Relaxed structures from a DFT study of a 5-layer stack of InSe in AbbA CaaC AbbA CaaC AbbA stacking; sites lettered from the bottom, anions in capitals

They can include metastable forms, forms that only their symmetry keeps from distorting, and reference structures, such as a clean host or a free molecule. Many lattices were held, and may come from another functional.

A free-standing sheet (10 In and 10 Se atoms), relaxed in r2SCAN+rVV10:
20
Lattice="3.4685 -2.0026 0 3.4685 2.0026 0 0 0 54" pbc="T T F"
Se 0 0 7.394
In 2.312 0 8.674
In 2.312 0 11.462
Se 0 0 12.741
Se 4.625 0 15.867
In 0 0 17.146
In 0 0 19.934
Se 4.625 0 21.213
Se 0 0 24.328
In 2.312 0 25.606
In 2.312 0 28.394
Se 0 0 29.672
Se 4.625 0 32.787
In 0 0 34.066
In 0 0 36.854
Se 4.625 0 38.133
Se 0 0 41.259
In 2.312 0 42.538
In 2.312 0 45.326
Se 0 0 46.606

A free-standing sheet (10 In and 10 Se atoms), relaxed in rev-vdW-DF2:
20
Lattice="3.4942 -2.0174 0 3.4942 2.0174 0 0 0 54" pbc="T T F"
Se 0 0 7.467
In 2.329 0 8.766
In 2.329 0 11.57
Se 0 0 12.87
Se 4.659 0 15.882
In 0 0 17.183
In 0 0 19.988
Se 4.659 0 21.29
Se 0 0 24.298
In 2.329 0 25.597
In 2.329 0 28.403
Se 0 0 29.702
Se 4.659 0 32.71
In 0 0 34.012
In 0 0 36.817
Se 4.659 0 38.118
Se 0 0 41.13
In 2.329 0 42.43
In 2.329 0 45.234
Se 0 0 46.533

A free-standing sheet (10 In and 10 Se atoms), relaxed in optB86b-vdW:
20
Lattice="3.4831 -2.011 0 3.4831 2.011 0 0 0 54" pbc="T T F"
Se 0 0 7.458
In 2.322 0 8.762
In 2.322 0 11.56
Se 0 0 12.865
Se 4.644 0 15.876
In 0 0 17.183
In 0 0 19.981
Se 4.644 0 21.288
Se 0 0 24.296
In 2.322 0 25.601
In 2.322 0 28.399
Se 0 0 29.704
Se 4.644 0 32.712
In 0 0 34.019
In 0 0 36.817
Se 4.644 0 38.124
Se 0 0 41.135
In 2.322 0 42.44
In 2.322 0 45.238
Se 0 0 46.542

A free-standing sheet (10 In and 10 Se atoms), relaxed in LDA:
20
Lattice="3.422 -1.9757 0 3.422 1.9757 0 0 0 54" pbc="T T F"
Se 0 0 7.973
In 2.281 0 9.255
In 2.281 0 11.997
Se 0 0 13.283
Se 4.563 0 16.154
In 0 0 17.44
In 0 0 20.184
Se 4.563 0 21.471
Se 0 0 24.343
In 2.281 0 25.628
In 2.281 0 28.372
Se 0 0 29.657
Se 4.563 0 32.529
In 0 0 33.816
In 0 0 36.56
Se 4.563 0 37.846
Se 0 0 40.717
In 2.281 0 42.003
In 2.281 0 44.745
Se 0 0 46.027
